Relaxed point defects in Ba3La4O9 (R3)

Each is one defect in a periodic cell, named by the atoms that it adds and removes. Nearby atoms may have rearranged, and its site needn't be the most stable one. Unless it was free, the lattice is the bulk crystal's, which may come from another functional.

Pb in place of one O atom (Ba9La12O26Pb, charge -2), loosely relaxed in r2SCAN:
48
Lattice="-3.1822 -1.8373 -9.0244 -9.5467 5.5118 0 0 11.0236 0" pbc="T T T"
Ba -12.61 3.999 -8.81
O -5.172 6 -8.274
O -5.715 9.008 -8.258
O -7.987 6.719 -8.189
O -9.3 3.55 -8.133
O -8.85 11.102 -8.087
O -11.27 6.534 -8.046
O -11.552 12.774 -7.996
Pb -5.46 1.959 -7.518
La -3.174 5.359 -7.389
La -6.923 10.504 -6.959
La -9.488 5.462 -6.912
La -6.284 7.182 -6.478
La -9.551 12.877 -6.307
La -2.897 1.775 -5.853
O -2.201 3.954 -5.568
O -11.228 5.463 -5.239
O -4.938 5.882 -5.181
O -8.821 3.693 -5.066
O -8.207 6.783 -5.086
O -5.912 9.15 -5.1
O -8.157 11.366 -5.023
O -1.748 6.983 -4.847
Ba -3.2 9.014 -4.462
Ba -6.261 3.601 -4.428
Ba -9.357 9.159 -4.376
O -4.291 1.662 -4.079
La -3.119 5.39 -3.714
La -6.133 11.135 -3.578
La -9.551 5.433 -3.453
Ba -6.363 7.273 -2.781
Ba -9.531 12.69 -2.566
O -1.252 4.842 -2.475
O -3.771 7.391 -2.443
O -1.329 9.448 -2.354
O -6.937 12.949 -2.371
O -7.588 9.546 -2.294
O -4.685 4.311 -2.103
O -10.183 7.292 -2.052
O -7.785 5.166 -1.949
O -4.596 10.606 -1.902
Ba -3.303 1.954 -1.748
La -3.054 9.205 -0.899
La -9.526 9.325 -0.829
La -6.593 3.555 -0.734
Ba -3.808 5.98 -0.188
O -8.907 11.507 -0.15
Ba -6.454 10.602 -0.006

Pb in place of one O atom (Ba9La12O26Pb), loosely relaxed in r2SCAN:
48
Lattice="-3.1822 -1.8373 -9.0244 -9.5467 5.5118 0 0 11.0236 0" pbc="T T T"
Ba -12.532 3.734 -8.956
Ba -9.392 8.915 -9.001
O -5.055 6.091 -8.346
O -9.334 3.564 -8.203
O -8.038 6.702 -8.227
O -5.736 9.033 -8.169
O -11.412 12.472 -8.198
O -8.559 11.163 -8.11
O -11.588 5.993 -8.04
O -11.721 8.986 -7.923
Pb -5.756 2.501 -7.283
La -3.221 5.436 -7.173
La -9.566 5.413 -6.918
La -6.673 10.663 -6.87
La -6.309 7.18 -6.48
La -9.506 12.817 -6.427
La -2.909 1.838 -6.165
O -5.095 1.108 -5.476
O -4.862 5.899 -5.222
O -9.065 3.67 -5.051
O -11.267 5.741 -5.104
O -8.186 6.732 -5.093
O -1.861 6.807 -5.149
O -5.961 9.077 -5.018
O -8.212 11.335 -5.027
O -2.504 3.422 -4.565
Ba -3.187 9.11 -4.525
Ba -6.433 3.792 -4.339
Ba -9.454 9.172 -4.269
La -3.106 5.507 -3.603
La -9.578 5.543 -3.47
La -6.233 11.06 -3.548
Ba -6.43 7.34 -2.758
Ba -9.499 12.871 -2.749
O -3.834 7.565 -2.434
O -6.909 12.929 -2.368
O -1.305 9.523 -2.332
O -1.174 5.095 -2.203
O -4.328 10.849 -2.221
Ba -3.083 2.134 -2.131
O -4.594 4.316 -2.137
O -7.703 5.034 -2.134
O -7.573 9.635 -2.11
O -10.004 7.416 -1.97
La -3.043 9.356 -0.929
La -6.425 3.54 -0.778
La -9.434 9.349 -0.697
Ba -3.785 6.148 -0.259

Pb in place of one O atom (Ba9La12O26Pb, charge +2), loosely relaxed in r2SCAN:
48
Lattice="-3.1822 -1.8373 -9.0244 -9.5467 5.5118 0 0 11.0236 0" pbc="T T T"
Ba -6.443 3.45 -8.928
Ba -9.643 9.254 -8.948
O -9.165 3.69 -8.527
O -11.493 12.403 -8.403
O -4.898 1.292 -8.227
O -8.311 11.526 -8.184
O -11.454 6.059 -8.078
O -12.195 9.112 -8.128
O -5.338 5.722 -7.967
O -8.25 7.292 -8.012
O -5.537 8.983 -8.007
La -9.477 5.579 -7.07
La -6.269 10.946 -7.075
La -9.718 12.978 -7.009
La -3.206 5.456 -6.777
La -3.162 1.781 -6.371
La -6.334 7.325 -6.302
O -8.838 3.562 -5.41
O -11.417 12.414 -5.384
O -5.206 1.333 -5.238
O -1.818 0.337 -5.053
O -2.578 3.714 -5.067
O -8.232 6.65 -5.099
O -5.993 9.288 -5.065
O -4.827 6.089 -4.96
Ba -6.195 3.796 -4.639
Ba -9.405 8.873 -4.38
Ba -3.169 9.042 -4.333
Pb -9.177 12.675 -4.052
La -9.53 5.202 -3.567
La -6.25 11.013 -3.481
La -2.983 5.531 -3.434
Ba -2.949 1.777 -2.558
Ba -6.315 7.259 -2.465
O -4.437 3.988 -2.358
O -7.523 5 -2.427
O -7.252 12.858 -2.38
O -9.876 7.295 -2.314
O -7.616 9.572 -2.217
O -3.65 7.411 -2.126
O -4.505 10.752 -2.021
O -1.381 5.031 -1.867
O -1.38 9.815 -1.882
La -6.349 3.573 -1.164
Ba -9.865 12.891 -1.033
La -9.445 9.119 -0.801
La -3.295 9.259 -0.672
Ba -9.491 5.625 -0.001

Pb in place of one O atom (Ba9La12O26Pb, charge +4), loosely relaxed in r2SCAN:
48
Lattice="-3.1822 -1.8373 -9.0244 -9.5467 5.5118 0 0 11.0236 0" pbc="T T T"
Ba -6.212 3.825 -9.022
Ba -3.228 8.678 -8.889
Ba -9.648 9.281 -8.709
O -12.234 8.972 -8.251
O -4.888 6.336 -8.235
O -4.877 1.266 -8.13
O -11.062 12.361 -8.093
O -8.663 3.53 -8
O -8.064 7.097 -7.969
O -5.723 9.285 -7.953
O -8.016 11.402 -7.953
La -3.075 5.511 -7.007
La -9.234 5.447 -6.807
La -3.225 1.969 -6.532
La -6.197 7.364 -6.342
La -6.282 11.045 -6.278
La -9.463 12.867 -6.277
O -11.312 5.886 -5.703
O -2.386 3.781 -5.273
O -4.885 5.757 -5.246
O -1.959 7.005 -5.174
O -5.038 1.536 -5.028
O -9.046 3.743 -4.985
O -8.023 6.616 -5.028
O -5.801 9.211 -4.824
O -8.105 11.514 -4.812
Ba -9.372 9.152 -4.569
Ba -3.028 9.271 -4.383
Ba -6.39 3.766 -4.33
La -3.092 5.593 -3.596
La -9.459 5.506 -3.396
Ba -3.073 1.979 -3.312
La -6.317 11.022 -3.093
Ba -6.305 7.295 -2.6
O -10.048 7.587 -2.581
Ba -9.456 12.95 -2.468
O -4.406 4.081 -2.285
O -1.156 5.152 -2.274
O -4.245 10.811 -2.174
O -3.72 7.346 -2.107
O -1.301 9.676 -2.078
O -7.688 5.063 -1.962
O -6.903 12.834 -1.857
O -7.413 9.49 -1.721
La -9.61 9.224 -1.005
La -3.28 9.211 -0.797
La -6.166 3.72 -0.733
Pb -3.114 1.741 -0.289

Pb in place of one O atom (Ba9La12O26Pb, charge -1, atomic moments summing to 0.5 μB), loosely relaxed in r2SCAN:
48
Lattice="-3.1822 -1.8373 -9.0244 -9.5467 5.5118 0 0 11.0236 0" pbc="T T T"
Ba -9.627 8.779 -9.014
Ba -12.581 3.945 -8.833
O -5.167 6.012 -8.289
O -8.004 6.711 -8.182
O -5.689 9.021 -8.245
O -9.29 3.553 -8.122
O -8.732 11.104 -8.139
O -11.371 6.438 -8.012
O -11.509 12.716 -8.008
Pb -5.552 2.168 -7.482
La -3.195 5.354 -7.377
La -6.886 10.505 -6.955
La -9.496 5.458 -6.88
La -6.275 7.177 -6.467
La -9.539 12.869 -6.294
La -2.928 1.779 -5.92
O -2.21 3.912 -5.543
O -4.933 5.878 -5.177
O -8.883 3.717 -5.082
O -11.217 5.607 -5.15
O -8.183 6.781 -5.077
O -5.879 9.179 -5.121
O -8.157 11.328 -5.055
O -1.739 6.992 -4.831
Ba -6.314 3.641 -4.372
Ba -9.376 9.146 -4.378
Ba -3.16 9.051 -4.436
O -4.431 1.613 -4.219
La -3.109 5.413 -3.718
La -6.191 11.107 -3.541
La -9.538 5.448 -3.425
Ba -6.365 7.281 -2.792
O -1.26 4.829 -2.455
Ba -9.565 12.695 -2.487
O -3.779 7.417 -2.434
O -6.972 12.947 -2.355
O -7.6 9.524 -2.264
O -1.331 9.468 -2.33
O -4.645 4.286 -2.091
O -7.749 5.152 -1.958
O -10.186 7.286 -2.024
Ba -3.315 1.953 -1.856
O -4.599 10.65 -1.891
La -3.062 9.244 -0.884
La -9.519 9.299 -0.838
La -6.571 3.543 -0.726
Ba -3.84 6.029 -0.221
O -8.905 11.461 -0.104

Pb in place of one O atom (Ba9La12O26Pb, charge +1, atomic moments summing to 0.5 μB), relaxed in r2SCAN:
48
Lattice="-3.1822 -1.8373 -9.0244 -9.5467 5.5118 0 0 11.0236 0" pbc="T T T"
Ba -12.565 3.73 -8.966
Ba -9.432 8.974 -8.995
O -5.062 6.052 -8.357
O -9.207 3.532 -8.16
O -8.058 6.734 -8.243
O -5.711 9.031 -8.159
O -11.395 12.501 -8.166
O -8.482 11.222 -8.113
O -11.593 5.985 -8.032
O -11.838 8.977 -7.922
Pb -5.724 2.565 -7.267
La -3.213 5.479 -7.159
La -9.553 5.409 -6.924
La -6.62 10.652 -6.866
La -6.317 7.157 -6.489
La -9.517 12.811 -6.384
La -2.906 1.811 -6.153
O -5.165 1.205 -5.488
O -4.868 5.883 -5.228
O -1.878 6.792 -5.156
O -11.272 5.747 -5.111
O -8.195 6.728 -5.107
O -5.972 9.096 -5.055
O -9.055 3.66 -5.033
O -8.193 11.338 -5.044
O -2.498 3.411 -4.586
Ba -3.184 9.087 -4.527
Ba -6.448 3.806 -4.272
Ba -9.453 9.171 -4.279
La -3.111 5.486 -3.61
La -9.581 5.539 -3.469
La -6.256 11.074 -3.533
Ba -6.437 7.355 -2.778
Ba -9.526 12.869 -2.678
O -3.839 7.578 -2.461
O -1.32 9.537 -2.322
O -6.935 12.911 -2.31
O -1.212 5.081 -2.172
O -4.36 10.866 -2.198
Ba -3.091 2.134 -2.133
O -4.605 4.314 -2.136
O -7.698 5.054 -2.124
O -7.584 9.645 -2.116
O -10.016 7.406 -1.975
La -3.07 9.378 -0.934
La -6.426 3.563 -0.758
La -9.423 9.318 -0.725
Ba -3.797 6.18 -0.322

Pb in place of one O atom (Ba9La12O26Pb, charge +3, atomic moments summing to 0.5 μB), relaxed in r2SCAN:
48
Lattice="-3.1822 -1.8373 -9.0244 -9.5467 5.5118 0 0 11.0236 0" pbc="T T T"
Ba -6.715 4.37 -8.963
Ba -3.198 9.151 -8.97
Ba -9.428 9.143 -8.793
O -9.115 3.595 -8.15
O -4.996 6.139 -8.158
O -8.048 6.744 -8.249
O -11.845 5.899 -8.073
O -12.039 8.996 -8.057
O -8.158 11.493 -8.086
O -11.275 12.478 -8.108
O -5.708 9.07 -7.863
La -9.669 5.516 -7.013
La -3.134 5.496 -6.994
La -3.139 1.84 -6.391
La -6.428 10.71 -6.402
La -6.334 7.191 -6.321
La -9.542 12.874 -6.35
O -8.393 6.887 -5.296
O -5.071 1.186 -5.156
O -8.985 3.749 -5.159
O -4.982 5.76 -5.084
O -11.331 5.965 -5.12
O -1.92 6.853 -5.06
O -2.622 3.644 -5.006
O -8.192 11.399 -4.995
O -5.966 9.078 -4.788
Ba -6.42 3.579 -4.46
Ba -3.148 9.124 -4.397
Ba -9.564 9.186 -4.407
La -9.386 5.548 -3.568
La -3.141 5.466 -3.487
La -6.386 11.09 -3.24
Ba -2.97 1.649 -3.047
Ba -6.267 7.436 -2.521
Ba -9.658 12.942 -2.546
O -7.412 5.081 -2.359
O -1.14 5.082 -2.303
O -9.93 7.448 -2.257
O -1.354 9.791 -2.255
O -3.632 7.483 -2.225
O -7.048 12.994 -2.208
O -4.464 10.798 -2.02
O -7.45 9.646 -1.799
O -4.17 3.982 -1.709
La -9.431 9.268 -0.853
La -6.455 3.703 -0.778
La -3.097 9.437 -0.766
Pb -3.125 2.905 -0.121
